Relaxed structures: LuScB2O6

A uniaxial stress strained LuScB2O6 along [0001]. Positive strain is tensile. The atoms and the rest of the lattice relaxed, so that the only stress is the imposed one.

LuScB2O6 (R-3), relaxed in CAM-B3LYP:
{"group": "R-3", "cell": {"a": 4.839, "c": 15.81}, "sites": [["B", "6c", 0, 0, 0.2462], ["Lu", "3a", 0, 0, 0], ["O", "18f", 0.0142, 0.2904, 0.2472], ["Sc", "3b", 0, 0, 0.5]]}

LuScB2O6 (R-3), -1% uniaxial strain along [0001], relaxed in HSE06:
{"group": "R-3", "cell": {"a": 4.847, "c": 15.654}, "sites": [["B", "6c", 0, 0, 0.2463], ["Lu", "3a", 0, 0, 0], ["O", "18f", 0.0144, 0.2904, 0.2473], ["Sc", "3b", 0, 0, 0.5]]}

LuScB2O6 (R-3), -1% uniaxial strain along [0001], relaxed in PBEsol:
{"group": "R-3", "cell": {"a": 4.845, "c": 15.481}, "sites": [["B", "6c", 0, 0, 0.2465], ["Lu", "3a", 0, 0, 0], ["O", "18f", 0.0136, 0.7219, 0.2475], ["Sc", "3b", 0, 0, 0.5]]}

LuScB2O6 (R-3), -1% uniaxial strain along [0001], relaxed in r2SCAN:
{"group": "R-3", "cell": {"a": 4.85, "c": 15.563}, "sites": [["B", "6c", 0, 0, 0.2466], ["Lu", "3a", 0, 0, 0], ["O", "18f", 0.0134, 0.7229, 0.2475], ["Sc", "3b", 0, 0, 0.5]]}

LuScB2O6 (R-3), -1% uniaxial strain along [0001], relaxed in CAM-B3LYP:
{"group": "R-3", "cell": {"a": 4.851, "c": 15.652}, "sites": [["B", "6c", 0, 0, 0.2463], ["Lu", "3a", 0, 0, 0], ["O", "18f", 0.0145, 0.7247, 0.2472], ["Sc", "3b", 0, 0, 0.5]]}

LuScB2O6 (R-3), -0.5% uniaxial strain along [0001], relaxed in HSE06:
{"group": "R-3", "cell": {"a": 4.841, "c": 15.734}, "sites": [["B", "6c", 0, 0, 0.2462], ["Lu", "3a", 0, 0, 0], ["O", "18f", 0.0142, 0.7235, 0.2472], ["Sc", "3b", 0, 0, 0.5]]}

LuScB2O6 (R-3), -0.5% uniaxial strain along [0001], relaxed in PBEsol:
{"group": "R-3", "cell": {"a": 4.839, "c": 15.56}, "sites": [["B", "6c", 0, 0, 0.2465], ["Lu", "3a", 0, 0, 0], ["O", "18f", 0.0135, 0.292, 0.2475], ["Sc", "3b", 0, 0, 0.5]]}

LuScB2O6 (R-3), -0.5% uniaxial strain along [0001], relaxed in r2SCAN:
{"group": "R-3", "cell": {"a": 4.844, "c": 15.642}, "sites": [["B", "6c", 0, 0, 0.2465], ["Lu", "3a", 0, 0, 0], ["O", "18f", 0.0132, 0.7225, 0.2475], ["Sc", "3b", 0, 0, 0.5]]}

LuScB2O6 (R-3), -0.5% uniaxial strain along [0001], relaxed in CAM-B3LYP:
{"group": "R-3", "cell": {"a": 4.845, "c": 15.731}, "sites": [["B", "6c", 0, 0, 0.2462], ["Lu", "3a", 0, 0, 0], ["O", "18f", 0.0143, 0.2901, 0.2472], ["Sc", "3b", 0, 0, 0.5]]}

LuScB2O6 (R-3), +0.5% uniaxial strain along [0001], relaxed in HSE06:
{"group": "R-3", "cell": {"a": 4.829, "c": 15.892}, "sites": [["B", "6c", 0, 0, 0.2462], ["Lu", "3a", 0, 0, 0], ["O", "18f", 0.014, 0.2913, 0.2472], ["Sc", "3b", 0, 0, 0.5]]}

LuScB2O6 (R-3), +0.5% uniaxial strain along [0001], relaxed in PBEsol:
{"group": "R-3", "cell": {"a": 4.827, "c": 15.716}, "sites": [["B", "6c", 0, 0, 0.2464], ["Lu", "3a", 0, 0, 0], ["O", "18f", 0.0132, 0.2926, 0.2474], ["Sc", "3b", 0, 0, 0.5]]}

LuScB2O6 (R-3), +0.5% uniaxial strain along [0001], relaxed in r2SCAN:
{"group": "R-3", "cell": {"a": 4.832, "c": 15.799}, "sites": [["B", "6c", 0, 0, 0.2465], ["Lu", "3a", 0, 0, 0], ["O", "18f", 0.013, 0.2913, 0.2474], ["Sc", "3b", 0, 0, 0.5]]}

LuScB2O6 (R-3), +0.5% uniaxial strain along [0001], relaxed in CAM-B3LYP:
{"group": "R-3", "cell": {"a": 4.834, "c": 15.89}, "sites": [["B", "6c", 0, 0, 0.2462], ["Lu", "3a", 0, 0, 0], ["O", "18f", 0.0141, 0.7235, 0.2472], ["Sc", "3b", 0, 0, 0.5]]}

LuScB2O6 (R-3), +1% uniaxial strain along [0001], relaxed in HSE06:
{"group": "R-3", "cell": {"a": 4.823, "c": 15.971}, "sites": [["B", "6c", 0, 0, 0.2461], ["Lu", "3a", 0, 0, 0], ["O", "18f", 0.0139, 0.7223, 0.2472], ["Sc", "3b", 0, 0, 0.5]]}

LuScB2O6 (R-3), +1% uniaxial strain along [0001], relaxed in PBEsol:
{"group": "R-3", "cell": {"a": 4.821, "c": 15.794}, "sites": [["B", "6c", 0, 0, 0.2463], ["Lu", "3a", 0, 0, 0], ["O", "18f", 0.0131, 0.2929, 0.2474], ["Sc", "3b", 0, 0, 0.5]]}

LuScB2O6 (R-3), +1% uniaxial strain along [0001], relaxed in r2SCAN:
{"group": "R-3", "cell": {"a": 4.827, "c": 15.878}, "sites": [["B", "6c", 0, 0, 0.2464], ["Lu", "3a", 0, 0, 0], ["O", "18f", 0.0129, 0.7212, 0.2474], ["Sc", "3b", 0, 0, 0.5]]}

LuScB2O6 (R-3), +1% uniaxial strain along [0001], relaxed in CAM-B3LYP:
{"group": "R-3", "cell": {"a": 4.828, "c": 15.969}, "sites": [["B", "6c", 0, 0, 0.2461], ["Lu", "3a", 0, 0, 0], ["O", "18f", 0.014, 0.7231, 0.2471], ["Sc", "3b", 0, 0, 0.5]]}

LuScB2O6 (R-3), +1% uniaxial strain along [0001], other dimensions held, relaxed in HSE06:
{"group": "R-3", "cell": {"a": 4.835, "c": 15.971}, "sites": [["B", "6c", 0, 0, 0.2461], ["Lu", "3a", 0, 0, 0], ["O", "18f", 0.0139, 0.2912, 0.2472], ["Sc", "3b", 0, 0, 0.5]]}

LuScB2O6 (R-3), +1% uniaxial strain along [0001], other dimensions held, relaxed in PBEsol:
{"group": "R-3", "cell": {"a": 4.833, "c": 15.794}, "sites": [["B", "6c", 0, 0, 0.2464], ["Lu", "3a", 0, 0, 0], ["O", "18f", 0.0131, 0.7206, 0.2474], ["Sc", "3b", 0, 0, 0.5]]}

LuScB2O6 (R-3), +1% uniaxial strain along [0001], other dimensions held, relaxed in r2SCAN:
{"group": "R-3", "cell": {"a": 4.838, "c": 15.878}, "sites": [["B", "6c", 0, 0, 0.2464], ["Lu", "3a", 0, 0, 0], ["O", "18f", 0.0129, 0.7217, 0.2474], ["Sc", "3b", 0, 0, 0.5]]}

LuScB2O6 (R-3), +1% uniaxial strain along [0001], other dimensions held, relaxed in CAM-B3LYP:
{"group": "R-3", "cell": {"a": 4.839, "c": 15.969}, "sites": [["B", "6c", 0, 0, 0.2461], ["Lu", "3a", 0, 0, 0], ["O", "18f", 0.014, 0.7235, 0.2471], ["Sc", "3b", 0, 0, 0.5]]}
